Relaxed surfaces of Ti5NbC3 (C2/m)

Miller indices refer to the conventional cell with roughly a = 10.6 Å, b = 6.1 Å, c = 15.0 Å, beta = 90.0°. A slab's termination, or an adsorbate's site, needn't be the most stable one. Unless it was free, the lattice is the bulk crystal's, which may come from another functional.

A (112) slab (36 C, 12 Nb and 60 Ti atoms, net moment 5.6 μB), relaxed in r2SCAN with the first 36 atoms held:
108
Lattice="6.1018 0 0 -0.0001 18.3719 0 0 0 25.7032" pbc="T T F"
Ti 1.379 4.602 11.716
Ti 4.583 4.602 11.712
Ti 4.581 10.735 11.73
Ti 4.588 16.831 11.721
C 6.041 0.005 11.774
Nb 4.542 1.535 11.792
Ti 1.392 1.552 11.827
C 6.047 3.081 11.775
C 6.048 6.121 11.773
Ti 1.398 7.648 11.818
Nb 4.54 7.664 11.794
C 6.041 9.191 11.774
Nb 1.44 10.719 11.754
C 6.034 12.262 11.775
Ti 1.397 13.781 11.836
Ti 4.601 13.781 11.833
C 6.035 15.302 11.773
Nb 1.437 16.848 11.756
Ti 6.024 0.088 13.895
C 1.437 1.549 13.931
C 4.502 1.542 13.949
Ti 6.021 3.009 13.886
Ti 6.035 6.188 13.88
C 1.454 7.661 13.935
C 4.505 7.661 13.935
Ti 6.038 9.113 13.884
Ti 6.042 12.33 13.885
C 1.471 13.774 13.939
C 4.508 13.781 13.921
Ti 6.042 15.237 13.887
Ti 2.968 0.086 13.983
Ti 2.968 2.992 13.985
Ti 2.972 6.21 13.986
Ti 2.975 9.134 13.991
Ti 2.989 12.314 13.984
Ti 2.986 15.235 13.976
C 3.002 0.009 7.388
C 2.993 3.054 7.372
C 2.994 6.141 7.373
C 3.006 9.183 7.365
C 3.012 12.26 7.354
C 3.01 15.311 7.382
Ti 1.565 1.514 7.601
Nb 1.545 4.584 7.554
Ti 4.427 4.607 7.562
Ti 1.568 7.664 7.593
Ti 4.408 7.659 7.606
Nb 1.561 10.739 7.551
Ti 4.441 10.71 7.555
Ti 1.577 13.801 7.602
Ti 1.591 16.843 7.573
Ti 4.434 16.846 7.561
Nb 4.464 1.54 7.701
Nb 4.477 13.778 7.677
Ti 3.003 3.116 9.589
Ti 6.036 3.152 9.646
C 4.498 4.616 9.637
Ti 2.991 6.099 9.586
Ti 6.033 6.057 9.647
Ti 3.011 9.214 9.575
Ti 6.042 9.264 9.645
C 1.491 10.721 9.637
C 4.52 10.715 9.639
Ti 3.026 12.209 9.567
Ti 3.019 15.359 9.57
Ti 6.057 15.38 9.644
C 1.494 16.84 9.626
C 4.526 16.834 9.641
Ti 3.016 18.33 9.579
Ti 6.053 18.294 9.635
C 1.479 4.605 9.651
Ti 6.049 12.188 9.653
C 2.983 0.009 16.073
Ti 1.514 1.54 16.059
Ti 4.408 1.54 16.051
C 2.98 3.069 16.074
Nb 1.429 4.599 16.099
Ti 4.442 4.587 16.122
C 2.969 6.116 16.075
Ti 1.516 7.672 16.071
Nb 4.459 7.661 16.092
C 2.958 9.215 16.08
Ti 1.507 10.724 16.137
Ti 4.457 10.723 16.147
C 2.962 12.231 16.079
Ti 1.525 13.775 16.061
Nb 4.463 13.785 16.09
C 2.977 15.332 16.072
Nb 1.436 16.849 16.093
Ti 4.447 16.863 16.12
Ti 2.949 3.167 18.147
Ti 6.016 3.179 18.132
Ti 6.016 6.015 18.118
Ti 6.022 9.306 18.103
Ti 6.021 12.136 18.116
Ti 6.02 15.438 18.124
Ti 2.952 18.281 18.145
Ti 6.019 18.273 18.124
Ti 2.955 6.007 18.159
Ti 2.976 9.306 18.16
Ti 2.978 12.143 18.159
Ti 2.96 15.442 18.156
C 4.489 4.588 18.317
C 1.442 10.725 18.321
C 4.508 10.723 18.347
C 4.493 16.86 18.315
C 1.43 4.592 18.369
C 1.433 16.857 18.363

A (10-1) slab (36 C, 12 Nb and 60 Ti atoms, net moment 6 μB), relaxed in r2SCAN with the first 36 atoms held:
108
Lattice="6.1221 0 0 0 18.3109 0 0 0 25.7117" pbc="T T F"
Ti 1.46 1.496 11.736
Ti 4.662 1.496 11.736
Ti 1.451 7.616 11.729
Ti 4.671 7.616 11.729
Ti 1.464 13.72 11.712
Ti 4.658 13.72 11.712
C 0 3.03 11.774
Ti 1.46 4.563 11.812
Ti 4.662 4.563 11.812
C 0 6.083 11.763
C 0 9.139 11.794
Ti 1.464 10.65 11.836
Ti 4.658 10.65 11.836
C 0 12.185 11.774
C 0 15.231 11.754
Ti 1.451 16.754 11.82
Ti 4.671 16.754 11.82
C 0 18.288 11.785
Ti 0 3.091 13.874
C 1.531 4.544 13.936
C 4.592 4.544 13.936
Nb 0 6.042 13.92
Ti 0 9.192 13.9
C 1.54 10.638 13.941
C 4.582 10.638 13.941
Nb 0 12.148 13.916
Ti 0 15.294 13.872
C 1.521 16.762 13.93
C 4.601 16.762 13.93
Ti 0 18.195 13.872
Nb 3.061 3.047 13.951
Ti 3.061 5.998 13.997
Ti 3.061 9.204 13.999
Ti 3.061 12.106 13.999
Nb 3.061 15.252 13.955
Ti 3.061 18.208 13.971
C 3.061 3.055 7.349
C 3.061 9.146 7.345
C 3.061 6.089 7.413
C 3.061 12.191 7.358
C 3.061 15.259 7.379
C 3.061 18.301 7.374
Ti 1.642 13.722 7.543
Ti 4.48 13.722 7.543
Ti 1.644 1.53 7.552
Ti 4.478 1.53 7.552
Ti 1.641 4.568 7.595
Ti 4.481 4.568 7.595
Ti 1.64 7.626 7.57
Ti 4.482 7.626 7.57
Ti 1.647 10.671 7.58
Ti 4.475 10.671 7.58
Ti 1.645 16.776 7.594
Ti 4.477 16.776 7.594
Nb 0 0.031 9.62
Ti 3.061 0.03 9.567
C 1.544 1.513 9.638
C 4.578 1.513 9.638
Nb 3.061 3.049 9.619
Ti 3.061 6.142 9.606
C 1.533 7.6 9.64
C 4.589 7.6 9.64
Nb 3.061 9.152 9.615
Nb 0 12.23 9.617
Ti 3.061 12.244 9.562
C 1.551 13.735 9.623
C 4.571 13.735 9.623
Ti 0 15.172 9.633
Ti 3.061 15.192 9.563
Ti 0 2.97 9.651
Ti 0 6.172 9.661
Ti 0 9.063 9.656
Ti 1.577 1.466 16.137
Ti 4.545 1.466 16.137
C 3.061 2.987 16.084
Ti 1.606 4.526 16.073
Ti 4.516 4.526 16.073
C 3.061 6.071 16.068
Ti 1.569 7.581 16.126
Ti 4.553 7.581 16.126
C 3.061 9.103 16.063
Ti 1.609 10.649 16.068
Ti 4.513 10.649 16.068
C 3.061 12.177 16.093
Ti 1.562 13.676 16.134
Ti 4.56 13.676 16.134
C 3.061 15.201 16.067
Ti 1.598 16.754 16.052
Ti 4.524 16.754 16.052
C 3.061 18.274 16.053
Nb 0 0.005 18.027
Nb 0 6.116 18.011
Ti 3.061 0.049 18.149
Ti 0 2.9 18.094
Ti 3.061 2.89 18.139
Ti 3.061 6.142 18.143
Ti 0 9.012 18.135
Ti 0 12.282 18.123
Ti 0 15.126 18.114
Nb 3.061 9.021 18.162
Ti 3.061 12.263 18.162
Nb 3.061 15.149 18.151
C 1.526 1.478 18.326
C 4.596 1.478 18.326
C 1.525 7.576 18.346
C 4.597 7.576 18.346
C 1.518 13.692 18.345
C 4.604 13.692 18.345

A (11-1) slab (36 C, 12 Nb and 60 Ti atoms, net moment 22.3 μB), relaxed in r2SCAN with the first 36 atoms held:
108
Lattice="6.1018 0 0 2.9898 15.8944 0 0 0 28.5216" pbc="T T F"
C 3.051 0 12.397
C 6.075 5.29 12.408
C 3.016 10.605 12.386
Ti 3.048 1.676 13.682
Ti 6.087 1.775 13.725
Ti 1.437 4.461 13.684
Ti 4.641 4.459 13.683
Ti 3.027 7.048 13.736
Ti 6.083 6.977 13.683
Nb 7.613 9.725 13.658
Ti 4.463 9.763 13.664
Ti 2.991 12.285 13.667
Ti 6.039 12.357 13.737
Nb 4.54 15.027 13.655
Ti 7.5 15.038 13.682
C 1.515 0.878 14.895
C 4.566 0.878 14.895
C 6.074 3.533 14.889
C 1.512 6.173 14.907
C 4.549 6.162 14.89
C 3.01 8.826 14.895
C 4.509 11.478 14.884
C 7.573 11.489 14.9
C 6.048 14.118 14.902
Ti 6.084 0.081 16.109
Nb 1.481 2.624 16.135
Ti 4.622 2.613 16.109
Ti 6.083 5.294 16.053
Ti 3.03 5.366 16.124
Ti 1.557 7.888 16.126
Nb 4.509 7.926 16.133
Ti 2.994 10.603 16.055
Ti 6.04 10.674 16.107
Ti 4.583 13.19 16.106
Ti 7.481 13.193 16.108
Ti 6.035 15.876 16.065
C 3.057 3.541 7.619
C 6.065 8.84 7.584
C 3.025 14.131 7.575
Nb 7.679 13.306 8.64
Ti 1.63 2.714 8.682
Ti 4.483 2.716 8.673
Ti 3.049 5.185 8.676
Nb 4.633 7.996 8.654
Ti 7.519 8.022 8.672
Ti 6.073 10.506 8.674
Ti 4.462 13.307 8.676
Ti 3.025 15.796 8.668
Ti 3.064 0.02 8.794
Ti 6.1 5.291 8.809
Ti 3.013 10.602 8.797
C 3.048 1.776 9.894
C 1.518 4.405 9.9
C 4.582 4.417 9.905
C 6.075 7.074 9.893
C 4.548 9.722 9.898
C 7.587 9.726 9.888
C 3.019 12.372 9.895
C 4.539 15.017 9.887
C 7.586 15.012 9.882
Ti 1.58 0.861 11.126
Ti 3.057 3.538 11.123
Ti 6.1 3.591 11.148
Ti 6.07 8.844 11.116
Ti 3.005 8.899 11.128
Ti 4.466 11.446 11.123
Ti 7.639 11.447 11.125
Ti 3.012 14.127 11.114
Ti 6.05 14.195 11.129
Nb 4.575 0.868 11.151
Ti 4.608 6.14 11.152
Nb 1.491 6.182 11.157
C 6.071 1.758 17.393
C 3.006 7.047 17.402
C 6.049 12.359 17.376
Nb 4.537 11.475 18.642
Ti 1.431 0.9 18.67
Nb 4.561 0.885 18.65
Ti 6.06 3.44 18.681
Ti 2.996 3.524 18.71
Ti 1.565 6.214 18.664
Ti 4.464 6.205 18.684
Ti 3.001 8.74 18.676
Ti 6.042 8.796 18.706
Ti 7.5 11.506 18.653
Ti 6.02 14.042 18.652
Ti 2.967 14.112 18.72
C 1.482 2.639 19.905
C 4.528 2.635 19.895
C 2.984 5.282 19.878
C 4.533 7.926 19.906
C 7.562 7.915 19.873
C 6.036 10.569 19.881
C 4.496 13.242 19.902
C 7.542 13.227 19.89
C 9.072 15.87 19.908
Ti 6.059 1.736 21.022
Ti 2.99 7.044 21.022
Ti 6.019 12.347 21.004
Ti 4.45 14.967 21.039
Ti 2.994 1.863 21.11
Ti 1.549 4.354 21.092
Nb 4.443 4.355 21.096
Ti 6.046 7.14 21.094
Ti 4.593 9.628 21.1
Nb 7.489 9.648 21.086
Ti 2.96 12.396 21.052
Ti 7.598 14.945 21.065

A (001) slab (12 C, 4 Nb and 20 Ti atoms, net moment 7.7 μB), relaxed in r2SCAN with the first 12 atoms held:
36
Lattice="6.1018 0 0 3.0306 5.296 0 0 0 28.5011" pbc="T T F"
Ti 3.009 1.745 12.45
Ti 6.065 1.672 12.4
Ti 4.463 4.434 12.4
Nb 7.613 4.415 12.367
C 1.478 0.857 13.613
C 4.542 0.876 13.618
C 3.016 3.507 13.618
Ti 3.009 0.067 14.823
Ti 1.552 2.578 14.823
Ti 4.45 2.581 14.825
Ti 9.093 5.273 14.779
C 3.017 1.75 16.098
Ti 4.642 2.692 7.428
Ti 7.53 2.702 7.413
Ti 6.085 5.193 7.413
Ti 0.002 0.001 7.477
C 6.077 1.769 8.594
C 4.554 4.396 8.594
C 7.609 4.413 8.592
Ti 4.625 0.841 9.821
Ti 6.083 3.528 9.778
Ti 3.027 3.596 9.821
Nb 1.483 0.86 9.854
C 9.113 5.285 11.109
Nb 1.494 0.866 17.36
Ti 4.481 0.894 17.359
Ti 3.002 3.446 17.359
Ti 6.035 3.5 17.393
C 4.512 2.617 18.61
C 7.567 2.63 18.614
C 6.04 5.261 18.614
Ti 2.997 1.738 19.707
Ti 6.031 1.837 19.836
Ti 4.59 4.322 19.836
Nb 7.476 4.335 19.86
C 6.036 3.501 20.93

A (11-1) slab (36 C, 12 Nb and 60 Ti atoms, net moment 22.5 μB), relaxed in r2SCAN with the first 39 atoms held:
108
Lattice="6.1018 0 0 2.9898 15.8944 0 0 0 29.7576" pbc="T T F"
C 6.081 1.757 12.375
C 3.004 7.046 12.386
C 6.047 12.362 12.364
Nb 4.581 0.89 13.633
Nb 4.542 11.482 13.636
Ti 7.494 11.519 13.642
Ti 6.021 14.042 13.645
Ti 1.439 0.9 13.66
Ti 6.079 3.433 13.66
Ti 3.016 3.532 13.704
Ti 1.57 6.215 13.661
Ti 4.468 6.218 13.663
Ti 3.011 8.733 13.661
Ti 6.057 8.805 13.714
Ti 2.968 14.114 13.715
C 1.495 2.635 14.873
C 4.546 2.635 14.873
C 3.003 5.29 14.867
C 4.542 7.93 14.885
C 7.58 7.919 14.869
C 6.041 10.582 14.873
C 4.502 13.245 14.878
C 7.539 13.235 14.862
C 9.079 15.875 14.88
Ti 6.076 1.738 16.043
Ti 3.012 7.051 16.032
Ti 6.024 12.36 16.033
Ti 3.013 1.838 16.087
Ti 1.551 4.37 16.087
Nb 4.511 4.381 16.114
Ti 6.06 7.123 16.102
Ti 4.588 9.645 16.104
Nb 7.539 9.683 16.111
Ti 2.968 12.431 16.086
Ti 4.41 14.949 16.086
Ti 7.613 14.947 16.084
C 3.01 3.514 17.371
C 6.035 8.803 17.382
C 2.976 14.118 17.36
C 6.1 5.31 7.582
Ti 1.421 4.473 8.635
Ti 4.671 4.472 8.641
Ti 6.094 6.953 8.639
Ti 3.067 1.649 8.68
Ti 4.468 9.78 8.688
Nb 7.677 9.769 8.692
Ti 3.011 12.277 8.682
Nb 4.611 15.047 8.677
Ti 7.502 15.051 8.679
Ti 6.108 1.766 8.757
Ti 3.038 7.066 8.777
Ti 6.066 12.365 8.752
C 1.529 0.873 9.881
C 4.583 0.872 9.87
C 6.087 3.536 9.852
C 1.519 6.175 9.87
C 4.561 6.165 9.86
C 3.018 8.834 9.895
C 4.523 11.486 9.869
C 7.598 11.499 9.902
C 6.07 14.125 9.897
Ti 6.102 0.071 11.096
Nb 1.499 2.623 11.125
Ti 4.622 2.616 11.091
Ti 6.092 5.295 11.083
Ti 3.038 5.354 11.111
Ti 1.546 7.904 11.118
Nb 4.526 7.936 11.136
Ti 3.015 10.614 11.07
Ti 6.055 10.668 11.093
Ti 4.591 13.203 11.088
Ti 7.49 13.196 11.109
Ti 6.056 15.882 11.062
Nb 1.487 2.65 18.622
Ti 3 5.212 18.65
Ti 4.594 7.959 18.645
Ti 7.501 7.962 18.65
Ti 6.034 10.5 18.643
Nb 7.556 13.227 18.608
Ti 4.438 13.262 18.623
Ti 9.047 15.809 18.63
Ti 4.479 2.655 18.65
Ti 6.039 5.283 18.668
Ti 2.974 10.556 18.67
Ti 5.991 15.869 18.653
C 4.496 9.671 19.836
C 2.967 12.333 19.843
C 3.01 1.737 19.883
C 1.465 4.402 19.898
C 4.51 4.396 19.891
C 6.03 7.036 19.886
C 7.568 9.681 19.864
C 4.465 14.989 19.869
C 7.522 14.996 19.878
Ti 2.997 3.494 20.983
Ti 6.031 8.817 20.981
Nb 4.413 11.406 21.047
Ti 2.946 14.098 20.962
Ti 1.572 0.793 21.1
Ti 4.425 0.791 21.094
Ti 6.026 3.616 21.108
Nb 1.373 6.112 21.14
Ti 4.59 6.108 21.107
Ti 2.982 8.91 21.057
Ti 7.618 11.391 21.05
Ti 5.989 14.21 21.102
C 6.026 5.276 22.204
C 5.986 15.857 22.155

A (001) slab (12 C, 4 Nb and 20 Ti atoms, net moment 6.8 μB), relaxed in r2SCAN with the first 12 atoms held:
36
Lattice="6.1018 0 0 3.0306 5.296 0 0 0 28.5153" pbc="T T F"
C 3.017 1.75 12.381
Nb 1.509 0.875 13.652
Ti 4.47 0.904 13.653
Ti 3.005 3.43 13.653
Ti 6.043 3.505 13.732
C 4.525 2.624 14.887
C 7.576 2.624 14.887
C 6.041 5.272 14.887
Ti 3.008 1.744 16.042
Ti 6.046 1.819 16.121
Ti 4.581 4.345 16.121
Nb 7.542 4.373 16.123
C 9.107 5.281 7.584
Nb 7.663 4.444 8.646
Ti 6.076 1.648 8.679
Ti 4.448 4.455 8.679
Ti 3.01 1.746 8.8
C 1.484 0.861 9.893
C 4.547 0.868 9.897
C 3.011 3.515 9.897
Ti 3.007 0.046 11.126
Ti 1.533 2.587 11.126
Ti 4.466 2.59 11.121
Ti 9.096 5.275 11.118
C 6.033 3.498 17.392
Ti 4.589 2.661 18.652
Ti 7.49 2.653 18.672
Ti 6.023 5.183 18.672
Ti 9.067 5.258 18.693
C 6.013 1.726 19.864
C 4.485 4.362 19.864
C 7.557 4.383 19.889
Ti 6.017 3.489 21.007
Nb 1.375 0.797 21.078
Ti 4.589 0.79 21.077
Ti 2.965 3.59 21.077

A (201) slab (36 C, 12 Nb and 60 Ti atoms, net moment 20.9 μB), relaxed in r2SCAN with the first 36 atoms held:
108
Lattice="6.1221 0 0 3.0611 15.9121 0 0 0 28.456" pbc="T T F"
Ti 1.597 0.833 12.374
Ti 4.526 0.833 12.374
Nb 3.061 3.539 12.378
Ti 6.122 3.632 12.364
Ti 1.451 6.151 12.365
Ti 4.671 6.151 12.365
Nb 6.122 8.848 12.377
Ti 3.061 8.937 12.369
Ti 4.521 11.47 12.374
Ti 7.723 11.47 12.374
Ti 3.061 14.145 12.449
Ti 6.122 14.218 12.381
C 3.061 1.773 13.589
C 1.521 4.435 13.594
C 4.601 4.435 13.594
C 6.122 7.067 13.594
C 4.592 9.729 13.589
C 7.653 9.729 13.589
C 3.061 12.391 13.583
C 4.582 15.022 13.583
C 7.662 15.022 13.583
Ti 6.122 5.313 14.729
Nb 3.061 0.006 14.8
Ti 1.597 2.713 14.804
Ti 4.526 2.713 14.804
Ti 3.061 5.24 14.796
Ti 4.662 7.988 14.804
Ti 7.582 7.988 14.804
Ti 6.122 10.521 14.809
Nb 3.061 10.609 14.801
Ti 4.512 13.307 14.813
Ti 7.732 13.307 14.813
Ti 3.061 15.826 14.814
C 3.061 3.555 16.06
C 6.122 8.846 16.076
C 3.061 14.137 16.092
Ti 6.122 0.092 7.436
Ti 1.451 2.597 7.426
Ti 4.671 2.597 7.426
Ti 3.061 5.415 7.41
Ti 1.618 7.909 7.408
Ti 4.504 7.909 7.408
Ti 6.122 10.707 7.415
Ti 4.676 13.23 7.424
Ti 7.568 13.23 7.424
Ti 3.061 0.007 7.503
Nb 6.122 5.306 7.457
Nb 3.061 10.612 7.46
C 1.535 0.884 8.604
C 4.587 0.884 8.604
C 6.122 3.538 8.609
C 1.544 6.204 8.616
C 4.578 6.204 8.616
C 3.061 8.828 8.615
C 4.595 11.497 8.607
C 7.649 11.497 8.607
C 6.122 14.154 8.602
Ti 3.061 1.685 9.843
Nb 6.122 1.78 9.842
Ti 1.467 4.478 9.838
Ti 4.655 4.478 9.838
Ti 6.122 7.012 9.83
Ti 3.061 7.08 9.765
Ti 4.525 9.752 9.838
Ti 7.72 9.752 9.838
Ti 3.061 12.291 9.843
Nb 6.122 12.373 9.837
Ti 4.666 15.074 9.84
Ti 7.578 15.074 9.84
C 6.122 5.322 11.091
C 3.061 10.612 11.106
C 6.122 15.903 11.119
Ti 3.061 1.85 17.325
Nb 6.122 1.766 17.286
Ti 1.597 4.389 17.327
Ti 4.525 4.389 17.327
Nb 3.061 7.087 17.293
Ti 6.122 7.15 17.326
Ti 4.647 9.705 17.329
Ti 7.597 9.705 17.329
Ti 3.061 12.436 17.332
Ti 4.538 14.989 17.33
Ti 7.706 14.989 17.33
Ti 6.122 12.376 17.366
C 6.122 0.005 18.565
C 1.54 2.663 18.573
C 4.583 2.663 18.573
C 3.061 5.299 18.574
C 1.532 7.963 18.565
C 4.59 7.963 18.565
C 6.122 10.624 18.558
C 4.6 13.253 18.557
C 7.644 13.253 18.557
Ti 3.061 3.539 19.649
Nb 6.122 8.84 19.692
Nb 3.061 14.155 19.694
Ti 1.427 0.959 19.795
Ti 4.695 0.959 19.795
Ti 6.122 3.432 19.773
Ti 1.634 6.243 19.789
Ti 4.489 6.243 19.789
Ti 3.061 8.717 19.812
Ti 4.692 11.553 19.81
Ti 7.552 11.553 19.81
Ti 6.122 14.029 19.806
C 6.122 1.793 20.844
C 3.061 7.058 20.852
C 6.122 12.379 20.858

A (22-1) slab (48 C, 16 Nb and 80 Ti atoms, net moment 38.2 μB), relaxed in r2SCAN with the first 75 atoms held:
144
Lattice="6.1018 0 0 2.949 30.4448 0 0 0 28.6725" pbc="T T F"
C 6.081 0.913 11.728
C 4.505 16.135 11.728
C 7.556 16.135 11.728
Ti 2.994 9.859 11.859
Ti 6.04 9.921 11.923
Nb 4.501 25.065 11.959
Ti 7.453 25.101 11.972
C 2.962 18.755 12.157
Ti 1.379 12.405 12.337
Ti 4.583 12.402 12.334
Ti 5.98 27.589 12.388
Ti 2.927 27.648 12.469
C 3.004 6.129 12.607
C 7.539 21.349 12.59
C 4.502 21.357 12.608
Ti 6.035 15.059 12.734
Ti 2.972 15.149 12.794
Nb 7.53 30.296 12.826
Ti 4.388 30.302 12.855
C 6 23.975 13.032
Ti 7.612 17.648 13.21
Nb 4.47 17.654 13.238
Ti 3.016 2.446 13.33
Ti 6.079 2.356 13.27
C 6.047 11.376 13.457
C 4.461 26.601 13.474
C 7.498 26.593 13.456
Ti 2.971 20.301 13.595
Ti 1.57 5.1 13.728
Ti 4.468 5.103 13.73
Ti 6.02 20.36 13.676
C 2.936 29.195 13.907
Ti 3.011 7.584 14.141
Ti 4.547 22.848 14.093
Nb 7.499 22.884 14.105
Ti 6.057 7.646 14.205
C 1.495 1.37 14.336
C 4.546 1.37 14.336
C 2.969 16.592 14.336
Ti 5.984 25.538 14.467
Ti 2.928 25.6 14.531
Ti 1.392 10.335 14.58
Nb 4.542 10.3 14.567
C 3.003 3.989 14.766
Ti 4.369 28.084 14.945
Ti 7.573 28.081 14.943
Ti 6.021 12.824 14.996
Ti 2.968 12.882 15.077
C 1.478 6.583 15.199
C 4.542 6.591 15.217
C 5.994 21.808 15.215
Ti 6.076 0.293 15.343
Ti 3.013 0.384 15.402
Nb 7.57 15.53 15.435
Ti 4.429 15.536 15.463
C 6.041 9.209 15.64
Ti 1.551 2.882 15.818
Nb 4.511 2.888 15.846
Ti 2.967 18.034 15.879
Ti 6.006 18.125 15.938
C 1.437 11.827 16.064
C 4.502 11.835 16.082
C 2.935 27.055 16.066
Ti 3.012 5.536 16.203
Ti 6.06 5.594 16.285
Ti 4.56 20.779 16.336
Ti 7.458 20.782 16.338
C 2.977 14.429 16.515
Nb 1.438 8.119 16.714
Ti 4.588 8.083 16.701
Ti 6.001 23.263 16.75
Ti 2.945 23.325 16.813
C 3.01 1.826 16.945
C 4.485 17.048 16.945
C 7.536 17.048 16.945
C 6.093 5.161 7.585
Ti 6.108 1.425 8.243
Ti 3.041 1.472 8.306
Ti 1.414 4.164 8.491
Ti 4.669 4.166 8.494
Ti 6.09 6.62 8.889
Ti 3.03 6.715 9.047
C 1.508 0.285 9.091
C 4.584 0.32 9.116
C 6.041 15.657 9.279
Nb 1.557 9.395 9.397
Ti 4.458 9.415 9.397
C 6.078 3.051 9.543
Ti 2.991 11.871 9.791
Ti 6.043 11.955 9.886
C 4.557 5.649 9.972
C 1.514 5.655 9.983
Nb 4.594 14.658 10.197
Ti 7.482 14.655 10.221
C 2.978 20.875 10.185
Ti 2.946 29.893 10.23
Ti 5.993 29.875 10.205
C 3.006 8.283 10.431
Nb 1.526 1.949 10.647
Ti 4.609 1.944 10.619
Ti 6.043 17.111 10.64
C 4.509 10.918 10.841
Ti 2.974 17.202 10.775
C 1.472 10.921 10.867
Ti 6.09 4.591 11.034
Ti 3.034 4.653 11.074
Ti 4.402 19.887 11.091
Ti 7.649 19.888 11.097
C 6.045 13.526 11.265
Ti 1.539 7.168 11.493
Nb 4.521 7.205 11.509
Ti 2.973 22.332 11.495
Ti 6.015 22.409 11.645
Ti 6.028 10.771 17.029
Ti 2.966 10.857 17.182
Ti 4.399 25.997 17.171
Nb 7.53 25.965 17.156
C 5.988 19.665 17.37
Ti 1.538 13.304 17.58
Ti 4.393 13.305 17.574
Ti 2.915 28.517 17.594
Ti 5.951 28.578 17.565
Nb 1.534 0.615 17.84
C 4.463 22.257 17.807
C 7.532 22.265 17.835
Ti 4.457 0.65 17.893
Ti 2.96 15.987 17.908
Ti 5.997 16.092 18.001
C 2.934 24.894 18.251
Ti 4.556 18.544 18.414
Nb 7.45 18.554 18.416
C 2.962 12.312 18.49
C 4.439 27.498 18.672
C 7.487 27.507 18.676
Ti 5.993 21.211 18.789
Ti 2.943 21.291 18.878
C 5.967 30.2 19.078
Nb 4.383 23.774 19.279
Ti 7.589 23.758 19.279
Ti 2.917 26.466 19.626
Ti 5.962 26.583 19.779
Ti 7.372 29.04 20.049
Ti 4.554 29.035 20.068
C 5.964 28.092 21.029

A (22-1) slab (48 C, 16 Nb and 80 Ti atoms, net moment 38.5 μB), relaxed in r2SCAN with the first 67 atoms held:
144
Lattice="6.1018 0 0 2.949 30.4448 0 0 0 27.5908" pbc="T T F"
C 6.047 11.376 11.497
C 4.461 26.601 11.513
C 7.498 26.593 11.495
Ti 2.971 20.301 11.635
Ti 6.02 20.36 11.716
Ti 1.57 5.1 11.767
Ti 4.468 5.103 11.769
C 2.936 29.195 11.946
Ti 4.547 22.848 12.132
Nb 7.499 22.884 12.145
Ti 3.011 7.584 12.181
Ti 6.057 7.646 12.244
C 1.495 1.37 12.376
C 4.546 1.37 12.376
C 2.969 16.592 12.376
Ti 5.984 25.538 12.507
Ti 1.392 10.335 12.619
Nb 4.542 10.3 12.607
Ti 2.928 25.6 12.571
C 3.003 3.989 12.805
Ti 6.021 12.824 13.036
Ti 4.369 28.084 12.984
Ti 7.573 28.081 12.982
Ti 2.968 12.882 13.117
C 1.478 6.583 13.238
C 4.542 6.591 13.256
C 5.994 21.808 13.254
Ti 6.076 0.293 13.382
Ti 3.013 0.384 13.442
Ti 4.429 15.536 13.502
Nb 7.57 15.53 13.474
C 6.041 9.209 13.68
Ti 1.551 2.882 13.857
Nb 4.511 2.888 13.886
Ti 2.967 18.034 13.918
Ti 6.006 18.125 13.977
C 1.437 11.827 14.104
C 4.502 11.835 14.121
C 2.935 27.055 14.105
Ti 3.012 5.536 14.243
Ti 6.06 5.594 14.324
Ti 4.56 20.779 14.375
Ti 7.458 20.782 14.378
C 2.977 14.429 14.555
Ti 4.588 8.083 14.74
Nb 1.438 8.119 14.753
Ti 6.001 23.263 14.789
Ti 2.945 23.325 14.853
C 3.01 1.826 14.984
C 4.485 17.048 14.984
C 7.536 17.048 14.984
Ti 6.024 10.772 15.115
Ti 2.968 10.834 15.179
Ti 4.382 26.014 15.228
Nb 7.532 25.978 15.215
C 5.993 19.668 15.413
Ti 1.512 13.315 15.59
Ti 4.41 13.318 15.593
Ti 2.909 28.502 15.644
Ti 5.958 28.561 15.725
C 4.468 22.262 15.847
C 6.035 7.042 15.863
C 7.532 22.27 15.864
Ti 2.964 15.972 15.991
Nb 1.509 0.764 16.082
Ti 4.47 0.77 16.111
Ti 6.003 16.063 16.05
Nb 1.535 9.339 7.589
Ti 4.448 9.36 7.57
Ti 3.001 11.804 7.843
Ti 6.055 11.951 7.95
C 2.98 20.871 8.208
Nb 4.601 14.601 8.307
Ti 7.498 14.608 8.308
C 2.99 8.162 8.475
Ti 6.052 17.066 8.711
Ti 2.989 17.17 8.805
C 4.514 10.904 8.919
C 1.493 10.916 8.953
Ti 4.404 19.875 9.114
Ti 7.652 19.873 9.118
C 6.066 13.499 9.359
Ti 2.974 22.326 9.515
Ti 1.557 7.26 9.686
Nb 4.468 7.34 9.738
Ti 6.017 22.417 9.674
C 4.514 16.111 9.772
C 7.568 16.111 9.76
Ti 3.011 9.815 9.999
Ti 6.054 9.894 9.979
Nb 4.546 25.093 10.038
Ti 7.443 25.113 10.038
C 2.968 18.75 10.163
Ti 1.391 12.393 10.402
Ti 4.581 12.404 10.385
Ti 5.985 27.572 10.447
Ti 2.933 27.647 10.53
C 3.001 6.058 10.594
C 4.502 21.358 10.608
C 7.54 21.35 10.594
Ti 6.051 15.045 10.797
Ti 2.987 15.121 10.848
Ti 4.373 30.314 10.908
Nb 7.578 30.308 10.905
C 5.996 23.976 11.067
Ti 7.606 17.642 11.241
Ti 6.084 2.319 11.304
Nb 4.483 17.646 11.274
Ti 3.018 2.432 11.412
C 2.932 24.888 16.289
Ti 3.003 3.311 16.52
Ti 6.044 3.365 16.547
C 2.957 12.31 16.491
Ti 4.562 18.528 16.484
Nb 7.442 18.529 16.51
C 4.427 27.502 16.749
Ti 5.999 21.221 16.82
C 7.49 27.507 16.763
Ti 2.946 21.308 16.916
Ti 1.436 6.022 16.964
Ti 4.573 6.013 16.959
C 5.967 30.111 17.195
Ti 6.045 8.481 17.347
Nb 4.384 23.776 17.321
Ti 7.584 23.755 17.321
Ti 2.991 8.508 17.372
C 5.999 17.517 17.421
C 1.468 2.3 17.618
C 4.516 2.294 17.611
Ti 2.912 26.444 17.684
Ti 5.954 26.532 17.844
C 6.03 4.909 18.029
Ti 4.526 28.981 18.244
Ti 7.381 28.979 18.239
C 1.464 7.64 18.476
C 4.524 7.626 18.459
Ti 3.001 1.235 18.551
Ti 6.031 1.329 18.69
Nb 1.373 3.798 19.114
Ti 4.598 3.794 19.088
C 5.951 27.988 19.15
Ti 2.994 6.466 19.263
Ti 6.046 6.528 19.34
C 6.034 2.796 20.034
